Relaxed structures: Fm-3m TaN(100) on P63/mmc Dy(0001)

6 cells of TaN(100) on 5 of Dy(0001), with [01-1] along [1-100]; the film is strained by +1.0% and −2.8% in the plane and +0.7% along its normal. The learned potential PET-MAD placed the film on the substrate, for up to three pairs of terminations. DFT then relaxed up to 6 Å on each side of the interface, with the rest of the substrate held and the rest of the film rigid, and the same atoms of each slab alone.

The interface (25 Dy, 36 N and 36 Ta atoms), relaxed in r2SCAN+rVV10:
97
Lattice="0 6.2698 0 -9.0497 -3.1349 0 0 0 38.4" pbc="T T F"
Dy -7.24 -2.103 6.535
Dy -5.43 1.032 6.535
Dy -1.81 1.032 6.535
Dy -3.62 4.167 6.535
Dy 0 4.167 6.535
Dy -5.429 -1.048 9.278
Dy -7.239 2.087 9.278
Dy -3.619 2.087 9.278
Dy 0.001 2.087 9.278
Dy -1.809 5.222 9.278
Dy -7.24 -2.09 12.138
Dy -5.43 1.045 12.138
Dy -1.81 1.045 12.138
Dy -3.62 4.18 12.138
Dy 0 4.18 12.138
Dy -7.209 2.17 14.849
Dy -5.412 -0.933 14.906
Dy 0.001 2.062 14.934
Dy -3.634 2.209 14.918
Dy -1.83 5.309 14.867
Dy -9.007 1.019 17.591
Dy -5.662 0.962 17.856
Dy -3.301 4.118 17.905
Dy -6.748 -2.174 17.976
Dy -2.233 0.981 18.014
N -8.997 0.98 19.872
N -8.988 -2.149 20.125
N -5.964 0.992 20.19
N -2.981 4.14 20.247
N -2.882 0.993 20.303
N -6.064 4.122 20.26
Ta -7.569 -0.499 20.425
Ta -7.568 2.445 20.434
Ta -1.367 2.653 20.443
Ta -4.489 -0.56 20.485
Ta -4.492 2.574 20.491
Ta -1.35 5.606 20.456
Ta -8.997 -2.159 22.443
Ta -8.986 0.953 22.445
Ta -5.935 0.924 22.458
Ta -2.958 0.944 22.473
Ta -2.998 4.023 22.485
Ta -5.94 4.084 22.457
N -7.452 -0.612 22.707
N -4.433 -0.627 22.735
N -7.457 2.538 22.698
N -4.478 2.486 22.744
N -1.463 2.519 22.721
N -1.477 5.654 22.701
N -8.984 1.003 24.633
N -8.98 -2.125 24.669
N -5.966 1.012 24.671
N -2.945 1.013 24.698
N -5.972 4.146 24.685
N -2.95 4.149 24.684
Ta -7.479 -0.539 24.997
Ta -4.462 -0.535 25.009
Ta -7.477 2.59 24.993
Ta -4.459 2.599 25.009
Ta -1.434 2.597 25.001
Ta -1.434 5.729 24.993
Ta -8.993 -2.506 26.968
Ta -8.993 0.629 26.968
Ta -5.977 0.629 26.968
Ta -2.96 0.629 26.968
Ta -5.977 3.764 26.968
Ta -2.96 3.764 26.968
N -7.486 -0.943 27.189
N -4.47 -0.943 27.189
N -7.486 2.192 27.189
N -4.47 2.192 27.189
N -1.453 2.192 27.189
N -1.453 5.327 27.189
N -8.99 -2.45 29.191
N -8.99 0.685 29.191
N -5.973 0.685 29.191
N -2.957 0.685 29.191
N -5.973 3.82 29.191
N -2.957 3.82 29.191
Ta -7.481 -0.889 29.448
Ta -4.464 -0.889 29.448
Ta -7.481 2.246 29.448
Ta -4.464 2.246 29.448
Ta -1.448 2.246 29.448
Ta -1.448 5.381 29.448
Ta -8.988 -2.53 31.379
Ta -8.988 0.604 31.379
Ta -5.971 0.604 31.379
Ta -2.955 0.604 31.379
Ta -5.971 3.739 31.379
Ta -2.955 3.739 31.379
N -7.479 -0.96 31.745
N -4.462 -0.96 31.745
N -7.479 2.175 31.745
N -4.462 2.175 31.745
N -1.446 2.175 31.745
N -1.446 5.31 31.745

The strained slab of Fm-3m TaN(100) alone (36 N and 36 Ta atoms), relaxed in r2SCAN+rVV10:
72
Lattice="0 6.2698 0 -9.0497 -3.1349 0 0 0 25.6" pbc="T T F"
N -6.046 -1.85 6.989
N -6.052 1.284 6.989
N -3.03 1.285 6.989
N -0.019 1.284 6.989
N -3.035 4.419 6.989
N -0.013 4.42 6.989
Ta -7.559 -0.286 7.396
Ta -4.543 -0.284 7.395
Ta -1.526 -0.286 7.396
Ta -4.542 2.85 7.396
Ta -7.559 2.851 7.395
Ta -1.526 2.85 7.395
Ta -6.037 -1.922 9.326
Ta -6.035 1.211 9.326
Ta -3.021 1.214 9.326
Ta -0.002 1.211 9.326
Ta -3.018 4.346 9.326
Ta -0.004 4.349 9.326
N -7.544 -0.357 9.552
N -4.525 -0.357 9.551
N -1.511 -0.357 9.551
N -7.541 2.778 9.551
N -4.528 2.778 9.551
N -1.508 2.778 9.551
N -6.037 -1.84 11.524
N -6.035 1.288 11.522
N -3.02 1.294 11.524
N -0.002 1.288 11.522
N -3.019 4.423 11.522
N -0.004 4.429 11.524
Ta -7.547 -0.26 11.852
Ta -4.528 -0.261 11.852
Ta -1.514 -0.26 11.852
Ta -7.545 2.874 11.852
Ta -4.531 2.875 11.852
Ta -1.512 2.874 11.852
Ta -9.042 -2.237 13.808
Ta -9.042 0.898 13.808
Ta -6.025 0.898 13.808
Ta -3.009 0.898 13.808
Ta -6.025 4.032 13.808
Ta -3.009 4.032 13.808
N -7.535 -0.675 14.028
N -4.518 -0.675 14.028
N -7.535 2.46 14.028
N -4.518 2.46 14.028
N -1.502 2.46 14.028
N -1.502 5.595 14.028
N -9.038 -2.182 16.03
N -9.038 0.953 16.03
N -6.022 0.953 16.03
N -3.005 0.953 16.03
N -6.022 4.088 16.03
N -3.005 4.088 16.03
Ta -7.53 -0.62 16.288
Ta -4.513 -0.621 16.288
Ta -7.53 2.514 16.288
Ta -4.513 2.514 16.288
Ta -1.496 2.514 16.288
Ta -1.496 5.649 16.288
Ta -9.036 -2.262 18.218
Ta -9.036 0.873 18.218
Ta -6.02 0.873 18.218
Ta -3.003 0.873 18.218
Ta -6.02 4.008 18.218
Ta -3.003 4.008 18.218
N -7.527 -0.692 18.584
N -4.511 -0.692 18.584
N -7.527 2.443 18.584
N -4.511 2.443 18.584
N -1.494 2.443 18.584
N -1.494 5.578 18.584
